Relaxed structures from a DFT study of GaMe3 adsorbed on β-Si3N4(0001) with 6.0 OH and 6.0 NH per nm²

They can include metastable forms and reference structures, such as a clean host or a free molecule. Learned potentials proposed many of the starting structures, and made any amorphous part.

A slab (C3GaH45N60O9Si45), relaxed in r2SCAN+rVV10 with the first 60 atoms held:
163
Lattice="13.1581 0 0 -6.5791 11.3953 0 0 0 29" pbc="T T F"
H 10.907 0.976 5
H 6.859 1.361 5
H 1.971 1.461 5
H 4.328 4.775 5
H 0.28 5.159 5
H 8.55 5.26 5
H -2.251 8.573 5
H 6.859 8.957 5
H 1.971 9.058 5
H 4.546 1.866 5.36
H -0.657 2.727 5.36
H 9.268 3.005 5.359
H -2.033 5.664 5.36
H 5.922 6.525 5.36
H 2.689 6.803 5.359
H 4.546 9.463 5.36
H -0.657 10.323 5.36
H -3.89 10.602 5.359
N 8.772 0 6.197
Si 10.487 0.212 6.197
Si 7.731 1.379 6.197
Si 1.52 2.207 6.197
N -0.203 2.392 6.197
N 4.609 2.426 6.197
N 8.752 2.779 6.197
N 2.193 3.798 6.197
Si 3.908 4.011 6.197
Si 1.152 5.177 6.197
Si 8.099 6.006 6.197
N -1.97 6.225 6.197
N 6.376 6.191 6.197
N 2.173 6.577 6.197
N -4.386 7.597 6.197
Si -2.672 7.809 6.197
Si 7.731 8.975 6.197
Si 1.52 9.804 6.197
N -0.203 9.989 6.197
N 4.609 10.023 6.197
N -4.406 10.375 6.197
N 4.386 0 7.649
N 10.985 1.02 7.649
N 1.97 1.372 7.649
N 6.782 1.406 7.649
Si 5.059 1.591 7.649
Si -1.152 2.42 7.649
Si 9.251 3.586 7.649
N -2.193 3.799 7.649
N 4.406 4.818 7.649
N 0.203 5.205 7.649
N 8.549 5.171 7.649
Si -1.52 5.389 7.649
Si 5.427 6.218 7.649
Si 2.672 7.384 7.649
N 4.386 7.597 7.649
N -2.173 8.617 7.649
N 1.97 8.969 7.649
N 6.782 9.003 7.649
Si 5.059 9.188 7.649
Si -1.152 10.017 7.649
Si -3.908 11.183 7.649
N 8.771 0.005 9.123
Si 10.493 0.201 9.098
Si 7.74 1.395 9.093
Si 1.505 2.208 9.098
N -0.222 2.391 9.1
N 4.61 2.407 9.098
N 8.763 2.795 9.101
N 2.196 3.796 9.115
Si 3.913 3.999 9.102
Si 1.16 5.184 9.097
Si 8.081 6.01 9.098
N -1.964 6.207 9.1
N 6.356 6.195 9.103
N 2.182 6.589 9.101
N -4.386 7.598 9.117
Si -2.665 7.794 9.097
Si 7.74 8.987 9.097
Si 1.51 9.808 9.1
N -0.217 9.993 9.102
N 4.613 10.008 9.098
N -4.391 10.386 9.099
N 10.99 0.999 10.55
N 1.944 1.372 10.548
N 6.792 1.433 10.543
N 0.216 5.185 10.539
N 8.523 5.181 10.549
N -2.161 8.591 10.548
N 6.798 9.028 10.547
Si 5.066 1.585 10.557
Si -1.165 2.408 10.564
Si 9.244 3.614 10.562
N 4.42 4.787 10.556
Si -1.495 5.383 10.562
Si 5.411 6.203 10.572
Si 2.661 7.396 10.569
N 1.964 8.986 10.556
Si 5.077 9.184 10.56
Si -1.162 9.996 10.564
Si -3.915 11.197 10.563
N 10.963 3.799 10.662
N 4.386 7.6 10.66
N -2.191 11.39 10.664
N 2.136 6.521 11.926
Si 10.468 0.231 12.015
Si 7.742 1.374 11.986
Si 1.531 2.208 12.017
N -0.174 2.407 11.974
N 4.566 2.434 11.98
N 8.753 2.743 11.96
Si 3.885 4.031 12.032
Si 1.152 5.148 12.01
Si 8.118 6.018 12.018
N -2.003 6.246 11.964
N 6.415 6.21 11.975
Si -2.687 7.816 12.013
Si 7.73 8.955 12.013
Si 1.544 9.812 12.012
N -0.161 10.013 11.975
N 4.566 10.05 11.963
N -4.401 10.329 11.969
N 2.192 3.784 12.137
N -4.384 7.601 12.132
N 8.762 0.013 12.156
H 4.045 1.82 12.611
H -0.472 3.124 12.636
H -2.441 5.625 12.644
H 4.114 9.419 12.624
H -3.632 10.237 12.633
H -0.485 10.718 12.634
H 9.496 2.695 12.655
H 6.098 6.904 12.651
H 2.55 6.828 12.799
H 5.909 1.966 13.034
H 6.031 9.565 13.25
H 1.868 0.43 13.254
O 10.913 1.083 13.334
O 2.06 1.379 13.318
O 6.691 1.396 13.264
H 11.831 1.395 13.276
O 0.183 5.094 13.323
H 5.279 5.158 13.287
O 8.67 5.239 13.339
H -0.507 5.773 13.299
O -2.233 8.686 13.319
O 2.106 8.935 13.28
O 6.751 8.918 13.318
H -1.307 8.969 13.256
H 8.403 4.317 13.438
O 4.366 4.843 13.355
H 1.983 9.362 14.142
H 8.998 2.739 15.113
H 0.485 10.168 15.132
H 4.373 0.689 15.247
H 2.108 10.962 15.152
H 4.538 2.452 15.305
H 7.618 3.819 15.444
Ga 6.863 1.333 15.461
C 1.112 10.931 15.604
C 4.921 1.513 15.713
C 8.081 2.863 15.697
H 1.235 10.637 16.649
H 8.395 2.936 16.742
H 4.664 1.502 16.775

A slab (C3GaH45N60O9Si45), relaxed in r2SCAN+rVV10 with the first 60 atoms held:
163
Lattice="13.1581 0 0 -6.5791 11.3953 0 0 0 29" pbc="T T F"
H 10.907 0.976 5
H 6.859 1.361 5
H 1.971 1.461 5
H 4.328 4.775 5
H 0.28 5.159 5
H 8.55 5.26 5
H -2.251 8.573 5
H 6.859 8.957 5
H 1.971 9.058 5
H 4.546 1.866 5.36
H -0.657 2.727 5.36
H 9.268 3.005 5.359
H -2.033 5.664 5.36
H 5.922 6.525 5.36
H 2.689 6.803 5.359
H 4.546 9.463 5.36
H -0.657 10.323 5.36
H -3.89 10.602 5.359
N 8.772 0 6.197
Si 10.487 0.212 6.197
Si 7.731 1.379 6.197
Si 1.52 2.207 6.197
N -0.203 2.392 6.197
N 4.609 2.426 6.197
N 8.752 2.779 6.197
N 2.193 3.798 6.197
Si 3.908 4.011 6.197
Si 1.152 5.177 6.197
Si 8.099 6.006 6.197
N -1.97 6.225 6.197
N 6.376 6.191 6.197
N 2.173 6.577 6.197
N -4.386 7.597 6.197
Si -2.672 7.809 6.197
Si 7.731 8.975 6.197
Si 1.52 9.804 6.197
N -0.203 9.989 6.197
N 4.609 10.023 6.197
N -4.406 10.375 6.197
N 4.386 0 7.649
N 10.985 1.02 7.649
N 1.97 1.372 7.649
N 6.782 1.406 7.649
Si 5.059 1.591 7.649
Si -1.152 2.42 7.649
Si 9.251 3.586 7.649
N -2.193 3.799 7.649
N 4.406 4.818 7.649
N 0.203 5.205 7.649
N 8.549 5.171 7.649
Si -1.52 5.389 7.649
Si 5.427 6.218 7.649
Si 2.672 7.384 7.649
N 4.386 7.597 7.649
N -2.173 8.617 7.649
N 1.97 8.969 7.649
N 6.782 9.003 7.649
Si 5.059 9.188 7.649
Si -1.152 10.017 7.649
Si -3.908 11.183 7.649
N 8.775 -0.001 9.118
Si 10.496 0.199 9.098
Si 7.741 1.386 9.098
Si 1.509 2.21 9.103
N -0.218 2.397 9.099
N 4.617 2.416 9.099
N 8.764 2.789 9.101
N 2.191 3.802 9.12
Si 3.909 4.002 9.092
Si 1.158 5.192 9.099
Si 8.084 6.008 9.098
N -1.966 6.205 9.099
N 6.358 6.194 9.099
N 2.18 6.595 9.101
N -4.384 7.594 9.114
Si -2.665 7.795 9.1
Si 7.74 8.983 9.097
Si 1.504 9.807 9.097
N -0.22 9.99 9.099
N 4.617 10.007 9.1
N -4.398 10.389 9.102
N 11 0.998 10.547
N 4.388 4.822 10.535
N 8.513 5.168 10.549
N 6.795 8.98 10.539
N 4.389 -0.001 10.647
N 1.966 1.392 10.556
N 6.8 1.407 10.554
Si 5.075 1.586 10.558
Si -1.156 2.408 10.565
Si 9.244 3.604 10.564
N 0.218 5.224 10.551
Si -1.505 5.388 10.566
Si 5.409 6.216 10.555
Si 2.66 7.407 10.566
N -2.166 8.589 10.551
N 1.949 8.981 10.55
Si 5.085 9.184 10.561
Si -1.172 9.999 10.56
Si -3.915 11.201 10.571
N 10.965 3.796 10.667
N 4.38 7.603 10.666
N 4.594 2.484 11.921
N -4.448 10.331 11.929
Si 10.483 0.222 12.01
Si 7.735 1.356 12
Si 1.558 2.211 12.026
N -0.15 2.424 11.965
N 8.754 2.732 11.973
Si 3.888 4.016 11.983
Si 1.146 5.168 12.018
Si 8.113 6.01 12.017
N -2.021 6.245 11.965
N 6.396 6.206 11.982
N 2.158 6.547 11.967
Si -2.7 7.83 12.026
Si 7.731 8.957 12.011
Si 1.538 9.818 12.011
N -0.165 10.006 11.963
N 4.581 10.047 11.965
N 8.784 0.004 12.138
N 8.762 7.588 12.137
N 2.197 3.814 12.168
H 9.535 2.637 12.623
H -0.461 3.135 12.626
H -2.485 5.624 12.629
H 6.125 6.968 12.609
H 4.143 9.426 12.644
H -0.506 10.693 12.632
H 2.878 6.537 12.685
H 4.733 1.997 12.798
H -4.077 10.68 12.806
H 5.345 5.244 13.059
H -0.57 5.752 13.244
O 10.931 1.094 13.318
O 2.026 1.324 13.316
O 6.712 1.324 13.299
H 11.854 1.391 13.251
H 8.422 4.236 13.259
O 4.449 4.879 13.279
O 0.165 5.122 13.325
O 8.639 5.18 13.317
O -2.215 8.644 13.348
H -1.299 8.945 13.269
O 6.758 8.895 13.324
H 6.073 9.579 13.302
O 2.067 9.059 13.355
H 1.823 8.13 13.453
H 7.136 1.056 14.12
H 2.267 1.829 14.105
H 3.535 7.426 14.926
H 2.055 6.426 14.988
H 3.731 2.425 15.184
H 2.165 3.324 15.226
Ga 4.13 4.961 15.433
H 6.544 5.904 15.447
C 3.035 6.601 15.442
H 6.566 4.138 15.508
C 3.17 3.241 15.652
C 6.047 5.029 15.873
H 2.852 6.942 16.465
H 3.054 2.978 16.706
H 6.196 5.07 16.954

A slab (C3GaH45N60O9Si45), relaxed in r2SCAN+rVV10 with the first 60 atoms held:
163
Lattice="13.1581 0 0 -6.5791 11.3953 0 0 0 29" pbc="T T F"
H 10.907 0.976 5
H 6.859 1.361 5
H 1.971 1.461 5
H 4.328 4.775 5
H 0.28 5.159 5
H 8.55 5.26 5
H -2.251 8.573 5
H 6.859 8.957 5
H 1.971 9.058 5
H 4.546 1.866 5.36
H -0.657 2.727 5.36
H 9.268 3.005 5.359
H -2.033 5.664 5.36
H 5.922 6.525 5.36
H 2.689 6.803 5.359
H 4.546 9.463 5.36
H -0.657 10.323 5.36
H -3.89 10.602 5.359
N 8.772 0 6.197
Si 10.487 0.212 6.197
Si 7.731 1.379 6.197
Si 1.52 2.207 6.197
N -0.203 2.392 6.197
N 4.609 2.426 6.197
N 8.752 2.779 6.197
N 2.193 3.798 6.197
Si 3.908 4.011 6.197
Si 1.152 5.177 6.197
Si 8.099 6.006 6.197
N -1.97 6.225 6.197
N 6.376 6.191 6.197
N 2.173 6.577 6.197
N -4.386 7.597 6.197
Si -2.672 7.809 6.197
Si 7.731 8.975 6.197
Si 1.52 9.804 6.197
N -0.203 9.989 6.197
N 4.609 10.023 6.197
N -4.406 10.375 6.197
N 4.386 0 7.649
N 10.985 1.02 7.649
N 1.97 1.372 7.649
N 6.782 1.406 7.649
Si 5.059 1.591 7.649
Si -1.152 2.42 7.649
Si 9.251 3.586 7.649
N -2.193 3.799 7.649
N 4.406 4.818 7.649
N 0.203 5.205 7.649
N 8.549 5.171 7.649
Si -1.52 5.389 7.649
Si 5.427 6.218 7.649
Si 2.672 7.384 7.649
N 4.386 7.597 7.649
N -2.173 8.617 7.649
N 1.97 8.969 7.649
N 6.782 9.003 7.649
Si 5.059 9.188 7.649
Si -1.152 10.017 7.649
Si -3.908 11.183 7.649
N 8.773 0 9.115
Si 10.492 0.199 9.098
Si 7.74 1.389 9.099
Si 1.503 2.209 9.096
N -0.222 2.398 9.1
N 4.615 2.409 9.102
N 8.764 2.792 9.101
N 2.192 3.797 9.123
Si 3.913 3.997 9.098
Si 1.16 5.189 9.099
Si 8.083 6.008 9.098
N -1.965 6.208 9.1
N 6.357 6.195 9.1
N 2.187 6.589 9.099
N -4.386 7.597 9.117
Si -2.666 7.796 9.098
Si 7.74 8.987 9.098
Si 1.506 9.806 9.097
N -0.22 9.994 9.1
N 4.614 10.006 9.1
N -4.39 10.387 9.101
N 10.995 0.998 10.548
N 1.941 1.373 10.547
N 4.407 4.798 10.547
N 0.22 5.225 10.55
N 8.521 5.176 10.549
N -2.165 8.595 10.548
N 1.944 8.972 10.546
N 6.801 9.029 10.548
N 6.801 1.422 10.552
Si 5.082 1.592 10.569
Si -1.169 2.408 10.564
Si 9.239 3.606 10.566
Si -1.501 5.386 10.565
Si 5.413 6.204 10.564
Si 2.666 7.403 10.563
Si 5.079 9.187 10.565
Si -1.161 10.003 10.565
Si -3.907 11.199 10.561
N 4.389 0.002 10.667
N 10.961 3.8 10.664
N 4.387 7.599 10.663
Si 10.471 0.225 12.015
Si 7.732 1.358 12.018
Si 1.53 2.228 11.999
N -0.168 2.428 11.964
N 4.576 2.463 11.96
N 8.747 2.74 11.975
Si 3.891 4.026 12.018
Si 1.148 5.162 12.02
Si 8.116 6.019 12.015
N -2.011 6.246 11.969
N 6.413 6.217 11.968
N 2.179 6.531 11.966
Si -2.688 7.82 12.014
Si 7.727 8.955 12.018
Si 1.542 9.814 12.013
N -0.163 10.011 11.97
N 4.574 10.047 11.969
N -4.401 10.336 11.98
N 8.776 0 12.124
N -4.385 7.601 12.134
N 2.191 3.797 12.163
H 9.514 2.652 12.642
H -0.481 3.118 12.647
H -2.469 5.627 12.638
H 2.944 6.446 12.635
H 6.107 6.927 12.633
H 4.118 9.428 12.639
H -3.618 10.209 12.625
H -0.473 10.712 12.642
H 4.244 1.852 12.703
H 1.885 0.348 13.068
O 10.907 1.093 13.326
O 2.015 1.305 13.274
O 6.793 1.264 13.348
H 11.833 1.373 13.315
H 8.45 4.252 13.268
O 4.334 4.914 13.313
O 0.169 5.132 13.321
H 5.256 5.211 13.258
O 8.648 5.2 13.321
H -0.553 5.777 13.26
H 1.869 8.047 13.272
O -2.242 8.694 13.318
O 6.742 8.893 13.314
H -1.321 8.991 13.27
O 2.073 8.994 13.319
H 6.033 9.553 13.28
H 6.158 1.971 13.508
H 4.303 2.945 14.944
H 4.783 1.221 15.056
H -3.918 10.273 15.217
H 0.962 3.665 15.311
H -5.647 10.59 15.421
Ga 2.255 1.433 15.492
C 4.148 2.005 15.48
H -0.166 2.313 15.526
C -4.649 10.898 15.74
C 0.806 2.717 15.829
H 4.5 2.165 16.503
H -4.566 10.644 16.801
H 0.733 2.939 16.897

A slab (H36N60O9Si45), relaxed in r2SCAN+rVV10 with the first 60 atoms held:
150
Lattice="13.1581 0 0 -6.5791 11.3953 0 0 0 25" pbc="T T F"
H 10.907 0.976 5
H 6.859 1.361 5
H 1.971 1.461 5
H 4.328 4.775 5
H 0.28 5.159 5
H 8.55 5.26 5
H -2.251 8.573 5
H 6.859 8.957 5
H 1.971 9.058 5
H 4.546 1.866 5.36
H -0.657 2.727 5.36
H 9.268 3.005 5.359
H -2.033 5.664 5.36
H 5.922 6.525 5.36
H 2.689 6.803 5.359
H 4.546 9.463 5.36
H -0.657 10.323 5.36
H -3.89 10.602 5.359
N 8.772 0 6.197
Si 10.487 0.212 6.197
Si 7.731 1.379 6.197
Si 1.52 2.207 6.197
N -0.203 2.392 6.197
N 4.609 2.426 6.197
N 8.752 2.779 6.197
N 2.193 3.798 6.197
Si 3.908 4.011 6.197
Si 1.152 5.177 6.197
Si 8.099 6.006 6.197
N -1.97 6.225 6.197
N 6.376 6.191 6.197
N 2.173 6.577 6.197
N -4.386 7.597 6.197
Si -2.672 7.809 6.197
Si 7.731 8.975 6.197
Si 1.52 9.804 6.197
N -0.203 9.989 6.197
N 4.609 10.023 6.197
N -4.406 10.375 6.197
N 4.386 0 7.649
N 10.985 1.02 7.649
N 1.97 1.372 7.649
N 6.782 1.406 7.649
Si 5.059 1.591 7.649
Si -1.152 2.42 7.649
Si 9.251 3.586 7.649
N -2.193 3.799 7.649
N 4.406 4.818 7.649
N 0.203 5.205 7.649
N 8.549 5.171 7.649
Si -1.52 5.389 7.649
Si 5.427 6.218 7.649
Si 2.672 7.384 7.649
N 4.386 7.597 7.649
N -2.173 8.617 7.649
N 1.97 8.969 7.649
N 6.782 9.003 7.649
Si 5.059 9.188 7.649
Si -1.152 10.017 7.649
Si -3.908 11.183 7.649
N 8.771 0.004 9.121
Si 10.492 0.201 9.096
Si 7.738 1.394 9.098
Si 1.505 2.209 9.098
N -0.221 2.394 9.099
N 4.613 2.409 9.099
N 8.764 2.793 9.101
N 2.195 3.796 9.116
Si 3.914 3.998 9.101
Si 1.159 5.184 9.098
Si 8.08 6.008 9.098
N -1.966 6.207 9.099
N 6.355 6.197 9.102
N 2.18 6.591 9.101
N -4.386 7.597 9.12
Si -2.665 7.794 9.098
Si 7.741 8.987 9.097
Si 1.509 9.809 9.099
N -0.218 9.992 9.101
N 4.613 10.009 9.097
N -4.39 10.387 9.099
N 10.992 0.999 10.547
N 1.941 1.372 10.548
N 6.796 1.431 10.549
N 0.214 5.191 10.54
N -2.162 8.591 10.549
N 6.8 9.027 10.548
Si 5.073 1.592 10.565
Si -1.164 2.409 10.563
Si 9.242 3.609 10.563
N 4.413 4.795 10.552
N 8.519 5.177 10.55
Si -1.499 5.382 10.561
Si 5.407 6.206 10.567
Si 2.659 7.397 10.568
N 1.96 8.986 10.557
Si 5.079 9.183 10.556
Si -1.165 10.001 10.563
Si -3.913 11.2 10.563
N 4.388 0 10.665
N 10.961 3.797 10.663
N 4.382 7.602 10.659
N 2.129 6.532 11.931
Si 10.469 0.228 12.009
Si 7.725 1.371 12.013
Si 1.535 2.213 12.017
N -0.172 2.409 11.974
N 4.561 2.45 11.966
N 8.752 2.742 11.972
Si 3.881 4.035 12.027
Si 1.146 5.154 12.012
Si 8.112 6.018 12.018
N -2.011 6.243 11.963
N 6.411 6.22 11.968
Si -2.688 7.816 12.015
Si 7.731 8.956 12.015
Si 1.538 9.821 12.005
N -0.165 10.018 11.974
N 4.569 10.048 11.962
N -4.398 10.328 11.968
N 8.768 0.012 12.148
N 2.186 3.792 12.142
N -4.386 7.598 12.146
H 4.094 1.83 12.629
H 9.523 2.65 12.634
H -0.469 3.132 12.63
H -2.455 5.621 12.638
H 6.092 6.914 12.644
H 4.114 9.412 12.614
H -3.628 10.235 12.63
H -0.47 10.747 12.619
H 2.581 6.803 12.796
H 1.869 0.429 13.241
H 11.838 1.403 13.246
H 6.011 1.954 13.245
H -1.306 8.992 13.226
H 6.027 9.574 13.232
O 10.924 1.083 13.324
O 6.745 1.321 13.319
O 2.057 1.379 13.319
H 8.441 4.243 13.253
O 4.356 4.859 13.347
O 0.173 5.102 13.323
H 5.272 5.167 13.278
O 8.635 5.191 13.324
H -0.521 5.776 13.287
O -2.224 8.686 13.316
O 6.748 8.929 13.318
O 2.083 8.957 13.302
H 2.099 9.459 14.122
